Relaxed structures: Al0.1875Ga0.8125N/In0.25Al0.125Ga0.625N on Al0.1875Ga0.8125N(0001)

Each layer is strained to the substrate's lattice, and an alloy is one quasirandom cell.

A superlattice of the two layers (Al9Ga32In7N48), relaxed in r2SCAN:
96
Lattice="6.334 0 0 -3.167 5.4854 0 0 0 31.6013" pbc="T T T"
N -0.003 3.639 0.568
N 1.587 0.94 0.677
N 4.743 0.94 0.684
N 3.165 3.618 0.789
Al -0.001 1.84 1.233
Al 3.164 1.814 1.306
Ga -1.567 4.57 1.315
Ga 1.563 4.568 1.315
N 0 1.836 3.131
N 3.166 1.855 3.191
N -1.609 4.55 3.25
N 1.607 4.55 3.25
Ga 1.577 0.922 3.835
Ga 4.755 0.922 3.833
Al 3.166 3.644 3.828
Ga -0.001 3.644 3.86
N 3.167 3.65 5.721
N 1.579 0.915 5.776
N 4.755 0.915 5.775
N 0 3.648 5.795
Ga 0 1.821 6.437
Ga 3.167 1.83 6.409
Ga -1.593 4.567 6.411
Ga 1.593 4.567 6.411
N 0.001 1.821 8.374
N 3.168 1.823 8.352
N -1.585 4.572 8.36
N 1.588 4.572 8.36
Ga 1.589 0.914 9.021
Ga 4.748 0.914 9.022
Ga 3.169 3.65 9.002
Ga 0.001 3.655 9.001
N 0.002 3.617 10.943
N 3.17 3.61 10.938
N 1.59 0.951 10.977
N 4.748 0.951 10.979
Al 0.003 1.828 11.559
Al 3.169 1.832 11.582
Ga -1.584 4.562 11.569
Ga 1.59 4.56 11.569
N 0.005 1.837 13.44
N 3.169 1.88 13.478
N -1.616 4.54 13.506
N 1.623 4.538 13.505
Ga 1.582 0.906 14.098
Ga 4.758 0.907 14.088
Ga 0.003 3.66 14.131
Al 3.172 3.666 14.14
N 1.575 0.814 16.009
N 4.768 0.814 15.992
N 3.174 3.762 16.045
N 0.004 3.744 16.07
In 3.176 1.82 16.822
Ga -1.568 4.579 16.771
Ga 1.58 4.583 16.757
In -0.001 1.823 16.881
N 1.465 4.614 18.734
N -1.452 4.606 18.771
N 3.184 1.723 18.924
N -0.007 1.861 19.012
Al 0.024 3.684 19.491
Ga 1.596 0.904 19.55
Ga 4.746 0.88 19.588
In 3.16 3.692 19.551
N 0.14 3.651 21.394
N 1.591 1.008 21.483
N 4.752 0.863 21.571
N 3.048 3.629 21.654
Ga 0.012 1.856 22.149
Ga 3.162 1.82 22.229
Al 1.567 4.559 22.21
In -1.541 4.563 22.258
N -0.006 1.85 24.136
N 1.557 4.56 24.111
N 3.154 1.832 24.198
N -1.591 4.561 24.348
Ga 1.561 0.926 24.849
Ga 4.752 0.898 24.788
Ga 0.013 3.658 24.884
Ga 3.127 3.669 24.874
N 4.766 0.808 26.708
N 1.557 0.833 26.755
N 0.006 3.742 26.821
N 3.148 3.763 26.842
Ga -1.575 4.589 27.497
Ga 1.562 4.592 27.528
In -0.018 1.824 27.638
In 3.173 1.809 27.565
N -1.456 4.614 29.493
N 1.45 4.62 29.509
N 3.167 1.725 29.668
N -0.004 1.869 29.77
Al -0.005 3.694 30.248
Ga 1.592 0.891 30.315
Ga 4.737 0.895 30.33
In 3.166 3.701 30.282

A superlattice of the two layers (Al8Ga34In6N48), relaxed in r2SCAN:
96
Lattice="6.334 0 0 -3.167 5.4854 0 0 0 31.6013" pbc="T T T"
N -0.005 1.843 0.571
N 3.155 1.865 0.635
N 1.595 4.551 0.58
N -1.623 4.554 0.815
Ga 4.746 0.913 1.245
Ga 1.568 0.94 1.303
Ga 0.012 3.65 1.31
Al 3.132 3.654 1.28
N 1.569 0.926 3.242
N 4.745 0.913 3.204
N 0.001 3.65 3.249
N 3.14 3.652 3.176
Ga -1.605 4.566 3.849
Ga -0.014 1.824 3.89
Ga 3.162 1.833 3.863
Ga 1.581 4.574 3.878
N -0.009 1.824 5.831
N 3.165 1.826 5.81
N -1.593 4.572 5.809
N 1.58 4.576 5.826
Ga 1.582 0.913 6.471
Ga 4.741 0.917 6.485
Ga -0.008 3.658 6.463
Ga 3.164 3.653 6.464
N 1.587 0.95 8.433
N 4.745 0.951 8.442
N -0.002 3.618 8.413
N 3.167 3.612 8.407
Al 0.001 1.824 9.02
Al 3.165 1.828 9.042
Ga -1.588 4.567 9.043
Ga 1.587 4.565 9.043
N 0.006 1.825 10.9
N 3.169 1.869 10.937
N -1.617 4.548 10.99
N 1.624 4.546 10.99
Ga 1.583 0.919 11.589
Ga 4.759 0.92 11.579
Ga 0.002 3.643 11.592
Al 3.172 3.648 11.606
N 1.581 0.915 13.536
N 4.769 0.917 13.519
N 0.006 3.643 13.53
N 3.177 3.654 13.508
Ga 0.003 1.826 14.208
Ga 3.181 1.814 14.161
Ga -1.564 4.57 14.182
Ga 1.581 4.577 14.163
N 3.187 1.716 16.085
N -1.452 4.595 16.133
N 1.47 4.606 16.095
N -0.002 1.861 16.174
Ga 1.6 0.921 16.785
Ga 4.751 0.898 16.825
In 3.161 3.648 16.843
Al 0.027 3.659 16.783
N 1.599 1.022 18.729
N 0.143 3.631 18.679
N 4.755 0.87 18.824
N 3.057 3.625 18.94
Ga 0.017 1.847 19.431
Ga 3.167 1.818 19.51
In -1.532 4.577 19.518
Al 1.571 4.559 19.475
N 0.001 1.843 21.418
N 1.562 4.56 21.382
N 3.156 1.828 21.478
N -1.585 4.562 21.615
Ga 1.566 0.921 22.139
Ga 4.756 0.895 22.067
Ga 3.134 3.669 22.146
Ga 0.017 3.657 22.156
N 1.564 0.83 24.049
N 4.77 0.807 23.985
N 0.01 3.742 24.099
N 3.158 3.761 24.12
Ga -1.568 4.585 24.792
Ga 1.57 4.591 24.804
In -0.018 1.825 24.921
In 3.184 1.81 24.853
N -1.451 4.61 26.802
N 1.461 4.622 26.781
N 3.186 1.725 26.961
N -0.011 1.867 27.055
Al 0.02 3.691 27.537
Ga 1.596 0.906 27.585
Ga 4.745 0.884 27.637
In 3.16 3.697 27.587
N 0.138 3.658 29.448
N 1.592 1.011 29.521
N 4.752 0.865 29.619
N 3.05 3.636 29.694
Ga 0.011 1.856 30.191
Ga 3.162 1.824 30.268
In -1.542 4.574 30.315
Al 1.57 4.565 30.267
